Relaxed structures from a DFT study of Rh(cyclo[CH2CHCHCHCHCH])(MeCp) adsorbed on Rh(211)

They can include metastable forms and reference structures, such as a clean host or a free molecule. Learned potentials proposed many of the starting structures, and made any amorphous part.

A slab (C12H14Rh121), relaxed in rev-vdW-DF2 with the first 60 atoms held:
147
Lattice="13.4753 0 0 -2.6951 13.2031 0 0 0 25" pbc="T T F"
Rh 6.738 0 6
Rh -0.27 1.32 6
Rh 6.199 2.641 6
Rh -0.808 3.961 6
Rh 5.66 5.281 6
Rh -1.347 6.601 6
Rh 5.121 7.922 6
Rh -1.887 9.242 6
Rh 4.582 10.562 6
Rh -2.426 11.883 6
Rh 2.156 0.44 6.778
Rh 8.624 1.76 6.778
Rh 1.617 3.081 6.778
Rh 8.085 4.401 6.778
Rh 1.078 5.721 6.778
Rh 7.546 7.042 6.778
Rh 0.539 8.362 6.778
Rh 7.007 9.682 6.778
Rh 0 11.002 6.778
Rh 6.468 12.323 6.778
Rh 11.05 0.88 7.556
Rh 4.043 2.2 7.556
Rh 10.511 3.521 7.556
Rh 3.504 4.841 7.556
Rh 9.972 6.161 7.556
Rh 2.965 7.482 7.556
Rh 9.433 8.802 7.556
Rh 2.426 10.122 7.556
Rh 8.894 11.443 7.556
Rh 1.887 12.763 7.556
Rh 0 0 8.334
Rh 6.468 1.32 8.334
Rh -0.539 2.641 8.334
Rh 5.929 3.961 8.334
Rh -1.078 5.281 8.334
Rh 5.39 6.601 8.334
Rh -1.617 7.922 8.334
Rh 4.851 9.242 8.334
Rh -2.156 10.562 8.334
Rh 4.312 11.883 8.334
Rh 8.894 0.44 9.112
Rh 1.887 1.76 9.112
Rh 8.355 3.081 9.112
Rh 1.347 4.401 9.112
Rh 7.816 5.721 9.112
Rh 0.808 7.042 9.112
Rh 7.277 8.362 9.112
Rh 0.27 9.682 9.112
Rh 6.738 11.002 9.112
Rh -0.269 12.323 9.112
Rh 4.312 0.88 9.89
Rh 10.78 2.2 9.89
Rh 3.773 3.521 9.89
Rh 10.241 4.841 9.89
Rh 3.234 6.161 9.89
Rh 9.702 7.482 9.89
Rh 2.695 8.802 9.89
Rh 9.163 10.122 9.89
Rh 2.156 11.443 9.89
Rh 8.624 12.763 9.89
Rh 5.101 7.916 10.649
Rh 13.185 1.317 10.665
Rh 6.185 2.64 10.654
Rh 12.645 3.956 10.665
Rh 5.64 5.277 10.653
Rh 12.107 6.598 10.651
Rh 11.569 9.238 10.651
Rh 4.562 10.557 10.652
Rh 11.029 11.877 10.66
Rh 4.024 13.2 10.652
Rh 2.135 0.45 11.422
Rh 8.611 1.752 11.39
Rh 1.6 3.067 11.413
Rh 8.072 4.391 11.389
Rh 1.052 5.703 11.399
Rh 7.518 7.034 11.392
Rh 0.506 8.355 11.391
Rh 6.977 9.682 11.396
Rh -0.034 11.008 11.399
Rh 6.443 12.321 11.393
Rh 11.048 0.878 12.206
Rh 4.025 2.189 12.203
Rh 10.518 3.498 12.212
Rh 3.513 4.823 12.193
Rh 9.974 6.152 12.181
Rh 2.963 7.472 12.173
Rh 9.428 8.812 12.181
Rh 2.417 10.133 12.174
Rh 8.887 11.465 12.207
Rh 1.884 12.783 12.193
Rh 6.486 1.342 13.016
Rh -0.531 2.671 13.025
Rh 5.932 3.97 13.016
Rh 12.394 5.287 13.031
Rh 5.392 6.598 13.035
Rh 11.853 7.924 13.034
Rh 4.833 9.228 13.029
Rh 11.315 10.562 13.03
Rh 4.314 11.885 13.03
Rh -2.677 13.183 13.009
Rh 8.853 0.435 13.665
Rh 8.338 3.094 13.68
Rh 1.341 4.432 13.693
Rh 7.8 5.722 13.692
Rh 0.785 7.049 13.692
Rh 7.256 8.355 13.691
Rh 0.248 9.67 13.693
Rh 6.72 10.98 13.673
Rh -0.264 12.297 13.702
Rh 1.864 1.751 13.959
Rh 10.171 4.848 14.421
Rh 3.173 6.191 14.406
Rh 9.636 7.469 14.408
Rh 2.633 8.79 14.408
Rh 9.098 10.086 14.418
Rh 2.115 11.389 14.403
Rh 4.345 0.836 14.468
Rh 3.756 3.534 14.452
Rh 10.683 2.21 14.581
Rh 8.535 12.711 14.579
Rh 13.082 1.261 15.191
C 1.948 2.01 16.116
H 5.376 12.267 16.114
C 2.831 3.183 16.342
C 9.797 1.357 16.388
C 7.361 13.096 16.412
C 3.917 0.513 16.541
C 4.786 1.641 16.466
H 8.791 1.758 16.528
H 0.919 2.294 16.457
C 4.239 2.987 16.504
H -0.836 13.064 16.509
H 5.859 1.519 16.638
H 6.594 11.082 16.646
H 2.375 4.115 16.686
C 2.449 0.743 16.811
C 10.998 2.038 16.776
C 6.263 12.126 16.754
C 8.744 12.924 16.772
H 4.864 3.793 16.899
H 1.639 12.77 16.904
C 12.05 1.036 17
H 11.041 3.05 17.18
H 9.155 12.001 17.183
H 12.815 1.175 17.773
H 5.951 12.281 17.804
H 2.302 0.86 17.911

A slab (C12H14Rh121), relaxed in rev-vdW-DF2 with the first 60 atoms held:
147
Lattice="13.4753 0 0 -2.6951 13.2031 0 0 0 25" pbc="T T F"
Rh 6.738 0 6
Rh -0.27 1.32 6
Rh 6.199 2.641 6
Rh -0.808 3.961 6
Rh 5.66 5.281 6
Rh -1.347 6.601 6
Rh 5.121 7.922 6
Rh -1.887 9.242 6
Rh 4.582 10.562 6
Rh -2.426 11.883 6
Rh 2.156 0.44 6.778
Rh 8.624 1.76 6.778
Rh 1.617 3.081 6.778
Rh 8.085 4.401 6.778
Rh 1.078 5.721 6.778
Rh 7.546 7.042 6.778
Rh 0.539 8.362 6.778
Rh 7.007 9.682 6.778
Rh 0 11.002 6.778
Rh 6.468 12.323 6.778
Rh 11.05 0.88 7.556
Rh 4.043 2.2 7.556
Rh 10.511 3.521 7.556
Rh 3.504 4.841 7.556
Rh 9.972 6.161 7.556
Rh 2.965 7.482 7.556
Rh 9.433 8.802 7.556
Rh 2.426 10.122 7.556
Rh 8.894 11.443 7.556
Rh 1.887 12.763 7.556
Rh 0 0 8.334
Rh 6.468 1.32 8.334
Rh -0.539 2.641 8.334
Rh 5.929 3.961 8.334
Rh -1.078 5.281 8.334
Rh 5.39 6.601 8.334
Rh -1.617 7.922 8.334
Rh 4.851 9.242 8.334
Rh -2.156 10.562 8.334
Rh 4.312 11.883 8.334
Rh 8.894 0.44 9.112
Rh 1.887 1.76 9.112
Rh 8.355 3.081 9.112
Rh 1.347 4.401 9.112
Rh 7.816 5.721 9.112
Rh 0.808 7.042 9.112
Rh 7.277 8.362 9.112
Rh 0.27 9.682 9.112
Rh 6.738 11.002 9.112
Rh -0.269 12.323 9.112
Rh 4.312 0.88 9.89
Rh 10.78 2.2 9.89
Rh 3.773 3.521 9.89
Rh 10.241 4.841 9.89
Rh 3.234 6.161 9.89
Rh 9.702 7.482 9.89
Rh 2.695 8.802 9.89
Rh 9.163 10.122 9.89
Rh 2.156 11.443 9.89
Rh 8.624 12.763 9.89
Rh 13.196 1.321 10.649
Rh 12.654 3.956 10.646
Rh 5.103 7.918 10.647
Rh 4.566 10.55 10.641
Rh 4.022 13.2 10.647
Rh 6.181 2.641 10.678
Rh 5.64 5.269 10.667
Rh 12.106 6.6 10.652
Rh 11.566 9.243 10.662
Rh 11.033 11.883 10.659
Rh 2.129 0.434 11.4
Rh 8.594 1.756 11.407
Rh 1.588 3.075 11.402
Rh 8.05 4.387 11.416
Rh 1.042 5.716 11.395
Rh 7.514 7.04 11.389
Rh 0.503 8.365 11.399
Rh 6.977 9.691 11.411
Rh -0.026 11.006 11.399
Rh 6.442 12.312 11.401
Rh 11.048 0.856 12.196
Rh 4.049 2.188 12.184
Rh 10.491 3.508 12.18
Rh 3.506 4.843 12.18
Rh 9.963 6.172 12.174
Rh 2.957 7.481 12.173
Rh 9.424 8.84 12.203
Rh 2.413 10.125 12.175
Rh 8.887 11.444 12.189
Rh 1.875 12.773 12.185
Rh 6.472 1.302 13.034
Rh 12.923 2.64 13.028
Rh 12.377 5.286 13.027
Rh 5.378 6.602 13.019
Rh 11.85 7.931 13.035
Rh 4.838 9.229 13.022
Rh -2.157 10.574 13.04
Rh 4.308 11.846 12.96
Rh -2.688 13.195 13.031
Rh 5.91 3.979 13.242
Rh 8.907 0.454 13.694
Rh 1.843 1.739 13.701
Rh 1.295 4.411 13.695
Rh 7.823 5.748 13.688
Rh 0.778 7.05 13.69
Rh 7.253 8.334 13.671
Rh 0.263 9.703 13.704
Rh -0.258 12.331 13.718
Rh 8.304 3.054 13.815
Rh 6.671 10.996 13.78
Rh 10.739 2.23 14.408
Rh 3.616 3.487 14.403
Rh 10.2 4.849 14.411
Rh 3.146 6.179 14.404
Rh 9.655 7.471 14.414
Rh 2.629 8.794 14.414
Rh 2.153 11.437 14.438
Rh 4.307 0.899 14.524
Rh 9.045 10.106 14.484
Rh 8.607 12.815 14.468
Rh 4.199 13.055 15.239
C 6.157 3.987 15.445
C 7.214 2.968 15.658
H 6.403 5.032 15.687
C 6.385 10.781 15.911
C 4.878 3.472 16.017
H 5.692 9.932 15.964
C 6.525 1.727 16.125
C 5.081 2.013 16.219
C 7.791 10.451 16.234
H 8.086 3.276 16.261
C 5.804 12.072 16.307
C 8.719 11.534 16.453
C 8.22 12.886 16.532
H 7.975 9.483 16.716
H 9.163 0.9 16.802
H 4.082 5.333 16.825
H 9.724 11.312 16.823
H 4.866 11.902 16.911
H 11.599 0.42 16.971
H 6.967 1.23 17.017
H 4.502 1.521 17.014
C 6.773 13.057 16.957
C 4.204 4.274 17.116
H 3.215 3.87 17.375
H 4.832 4.249 18.028
H 6.724 12.885 18.057

A slab (C12H14Rh121), relaxed in rev-vdW-DF2 with the first 60 atoms held:
147
Lattice="13.4753 0 0 -2.6951 13.2031 0 0 0 25" pbc="T T F"
Rh 6.738 0 6
Rh -0.27 1.32 6
Rh 6.199 2.641 6
Rh -0.808 3.961 6
Rh 5.66 5.281 6
Rh -1.347 6.601 6
Rh 5.121 7.922 6
Rh -1.887 9.242 6
Rh 4.582 10.562 6
Rh -2.426 11.883 6
Rh 2.156 0.44 6.778
Rh 8.624 1.76 6.778
Rh 1.617 3.081 6.778
Rh 8.085 4.401 6.778
Rh 1.078 5.721 6.778
Rh 7.546 7.042 6.778
Rh 0.539 8.362 6.778
Rh 7.007 9.682 6.778
Rh 0 11.002 6.778
Rh 6.468 12.323 6.778
Rh 11.05 0.88 7.556
Rh 4.043 2.2 7.556
Rh 10.511 3.521 7.556
Rh 3.504 4.841 7.556
Rh 9.972 6.161 7.556
Rh 2.965 7.482 7.556
Rh 9.433 8.802 7.556
Rh 2.426 10.122 7.556
Rh 8.894 11.443 7.556
Rh 1.887 12.763 7.556
Rh 0 0 8.334
Rh 6.468 1.32 8.334
Rh -0.539 2.641 8.334
Rh 5.929 3.961 8.334
Rh -1.078 5.281 8.334
Rh 5.39 6.601 8.334
Rh -1.617 7.922 8.334
Rh 4.851 9.242 8.334
Rh -2.156 10.562 8.334
Rh 4.312 11.883 8.334
Rh 8.894 0.44 9.112
Rh 1.887 1.76 9.112
Rh 8.355 3.081 9.112
Rh 1.347 4.401 9.112
Rh 7.816 5.721 9.112
Rh 0.808 7.042 9.112
Rh 7.277 8.362 9.112
Rh 0.27 9.682 9.112
Rh 6.738 11.002 9.112
Rh -0.269 12.323 9.112
Rh 4.312 0.88 9.89
Rh 10.78 2.2 9.89
Rh 3.773 3.521 9.89
Rh 10.241 4.841 9.89
Rh 3.234 6.161 9.89
Rh 9.702 7.482 9.89
Rh 2.695 8.802 9.89
Rh 9.163 10.122 9.89
Rh 2.156 11.443 9.89
Rh 8.624 12.763 9.89
Rh 12.644 3.958 10.649
Rh 12.106 6.595 10.649
Rh 6.728 -0.001 10.653
Rh 13.183 1.32 10.655
Rh 6.173 2.636 10.661
Rh 5.639 5.278 10.654
Rh 5.101 7.918 10.654
Rh 11.567 9.233 10.652
Rh 4.563 10.559 10.656
Rh 11.028 11.879 10.662
Rh 2.139 0.436 11.393
Rh 8.6 1.754 11.392
Rh 1.59 3.067 11.4
Rh 8.052 4.395 11.394
Rh 1.047 5.712 11.389
Rh 7.514 7.041 11.4
Rh 0.507 8.358 11.395
Rh 6.983 9.682 11.4
Rh -0.026 11.002 11.407
Rh 6.454 12.316 11.392
Rh 11.051 0.859 12.205
Rh 4.046 2.178 12.213
Rh 10.506 3.511 12.182
Rh 3.506 4.83 12.179
Rh 9.963 6.171 12.18
Rh 2.961 7.493 12.179
Rh 9.425 8.818 12.196
Rh 2.428 10.139 12.197
Rh 8.893 11.444 12.197
Rh 1.89 12.754 12.195
Rh -0.001 0.02 12.998
Rh 6.456 1.322 13.035
Rh 12.928 2.647 13.024
Rh 5.927 3.961 13.04
Rh 12.392 5.28 13.032
Rh 5.386 6.603 13.036
Rh 11.851 7.913 13.028
Rh 4.865 9.249 13.042
Rh -2.143 10.54 13.027
Rh 4.332 11.9 13.02
Rh 8.88 0.458 13.682
Rh 1.854 1.785 13.7
Rh 8.333 3.085 13.695
Rh 1.325 4.405 13.69
Rh 7.8 5.724 13.695
Rh 0.79 7.023 13.691
Rh 7.283 8.367 13.698
Rh 0.263 9.638 13.692
Rh 6.734 10.996 13.681
Rh -0.31 12.292 13.714
Rh 10.714 2.218 14.415
Rh 3.705 3.534 14.416
Rh 10.176 4.835 14.409
Rh 3.174 6.144 14.41
Rh 9.653 7.462 14.421
Rh 2.646 8.748 14.404
Rh 4.174 0.826 14.487
Rh 9.193 10.139 14.533
Rh 2.125 11.4 14.465
Rh 8.557 12.786 14.57
Rh -2.351 12.015 15.277
H 5.883 10.909 16.052
C 3.112 0.374 16.414
H -0.352 10.222 16.408
C 4.536 0.265 16.528
C 1.656 10.982 16.511
C 7.826 11.811 16.451
C 2.464 12.155 16.493
H 5.834 12.648 16.453
C 8.728 10.641 16.56
C -0.486 12.409 16.554
H 2.661 1.335 16.68
C 6.346 11.7 16.673
H 3.535 12.089 16.692
C 8.598 12.991 16.722
H 2.14 10.044 16.812
H 5.116 1.107 16.918
H 8.338 9.687 16.934
C 0.192 11.069 16.866
H 10.861 0.741 17.036
C 10.028 11.155 17.011
C 9.954 12.585 17.082
H -1.171 12.668 17.368
H 10.763 10.53 17.519
H 13.287 0.029 17.682
H 6.158 11.433 17.731
H 0.112 10.901 17.963

A slab (C12H14Rh121), relaxed in rev-vdW-DF2 with the first 60 atoms held:
147
Lattice="13.4753 0 0 -2.6951 13.2031 0 0 0 25" pbc="T T F"
Rh 6.738 0 6
Rh -0.27 1.32 6
Rh 6.199 2.641 6
Rh -0.808 3.961 6
Rh 5.66 5.281 6
Rh -1.347 6.601 6
Rh 5.121 7.922 6
Rh -1.887 9.242 6
Rh 4.582 10.562 6
Rh -2.426 11.883 6
Rh 2.156 0.44 6.778
Rh 8.624 1.76 6.778
Rh 1.617 3.081 6.778
Rh 8.085 4.401 6.778
Rh 1.078 5.721 6.778
Rh 7.546 7.042 6.778
Rh 0.539 8.362 6.778
Rh 7.007 9.682 6.778
Rh 0 11.002 6.778
Rh 6.468 12.323 6.778
Rh 11.05 0.88 7.556
Rh 4.043 2.2 7.556
Rh 10.511 3.521 7.556
Rh 3.504 4.841 7.556
Rh 9.972 6.161 7.556
Rh 2.965 7.482 7.556
Rh 9.433 8.802 7.556
Rh 2.426 10.122 7.556
Rh 8.894 11.443 7.556
Rh 1.887 12.763 7.556
Rh 0 0 8.334
Rh 6.468 1.32 8.334
Rh -0.539 2.641 8.334
Rh 5.929 3.961 8.334
Rh -1.078 5.281 8.334
Rh 5.39 6.601 8.334
Rh -1.617 7.922 8.334
Rh 4.851 9.242 8.334
Rh -2.156 10.562 8.334
Rh 4.312 11.883 8.334
Rh 8.894 0.44 9.112
Rh 1.887 1.76 9.112
Rh 8.355 3.081 9.112
Rh 1.347 4.401 9.112
Rh 7.816 5.721 9.112
Rh 0.808 7.042 9.112
Rh 7.277 8.362 9.112
Rh 0.27 9.682 9.112
Rh 6.738 11.002 9.112
Rh -0.269 12.323 9.112
Rh 4.312 0.88 9.89
Rh 10.78 2.2 9.89
Rh 3.773 3.521 9.89
Rh 10.241 4.841 9.89
Rh 3.234 6.161 9.89
Rh 9.702 7.482 9.89
Rh 2.695 8.802 9.89
Rh 9.163 10.122 9.89
Rh 2.156 11.443 9.89
Rh 8.624 12.763 9.89
Rh 6.718 -0.001 10.65
Rh 13.185 1.317 10.65
Rh 6.178 2.637 10.65
Rh 12.646 3.957 10.651
Rh 5.64 5.277 10.652
Rh 12.106 6.597 10.666
Rh 5.102 7.918 10.655
Rh 11.568 9.238 10.665
Rh 4.568 10.562 10.654
Rh 11.028 11.88 10.66
Rh 2.129 0.422 11.4
Rh 8.595 1.756 11.392
Rh 1.585 3.072 11.391
Rh 8.055 4.401 11.398
Rh 1.045 5.726 11.398
Rh 7.521 7.04 11.392
Rh 0.519 8.368 11.413
Rh 6.996 9.673 11.387
Rh -0.017 10.986 11.422
Rh 6.452 12.314 11.391
Rh 11.053 0.871 12.181
Rh 4.04 2.189 12.176
Rh 10.506 3.531 12.181
Rh 3.497 4.851 12.172
Rh 9.964 6.184 12.21
Rh 2.966 7.503 12.193
Rh 9.43 8.802 12.206
Rh 2.405 10.124 12.204
Rh 8.902 11.42 12.209
Rh 1.892 12.744 12.195
Rh 13.473 0.006 13.029
Rh 6.472 1.321 13.032
Rh 12.932 2.642 13.034
Rh 5.913 3.95 13.031
Rh 12.393 5.279 13.031
Rh 5.39 6.603 13.037
Rh -1.601 7.898 13.023
Rh 4.863 9.261 13.016
Rh -2.148 10.592 13.01
Rh 4.317 11.895 13.009
Rh 8.881 0.444 13.692
Rh 1.862 1.766 13.693
Rh 8.335 3.075 13.691
Rh 1.329 4.388 13.691
Rh 7.796 5.705 13.681
Rh 0.816 7.012 13.691
Rh 7.233 8.352 13.664
Rh 6.719 11.02 13.671
Rh -0.276 12.35 13.704
Rh 0.243 9.682 13.951
Rh 4.25 0.911 14.405
Rh 10.716 2.19 14.409
Rh 3.711 3.511 14.408
Rh 10.174 4.807 14.419
Rh 3.192 6.11 14.405
Rh 8.556 12.771 14.42
Rh 2.686 8.78 14.454
Rh 2.163 11.49 14.472
Rh 9.614 7.434 14.578
Rh 9.062 10.133 14.58
Rh 11.452 9.244 15.192
H 5.998 9.348 16.09
C 0.403 9.475 16.104
C 1.672 8.737 16.334
C 8.46 7.874 16.385
H -0.432 8.809 16.446
C 8.139 9.325 16.411
H 7.684 7.118 16.52
C 2.89 9.463 16.514
C 2.873 10.917 16.476
H -0.516 11.419 16.498
C 1.634 11.617 16.542
H 1.61 7.699 16.674
H 6.671 10.895 16.666
H 3.813 11.448 16.651
C 9.83 7.705 16.774
C 6.754 9.801 16.753
C 9.349 10.014 16.775
C 0.369 10.835 16.804
H 3.768 8.962 16.93
H 1.649 12.651 16.904
C 10.418 9.033 17.002
H 10.257 6.786 17.175
H 9.375 11.024 17.187
H 11.175 9.197 17.777
H 6.511 9.515 17.794
H 0.273 10.668 17.902
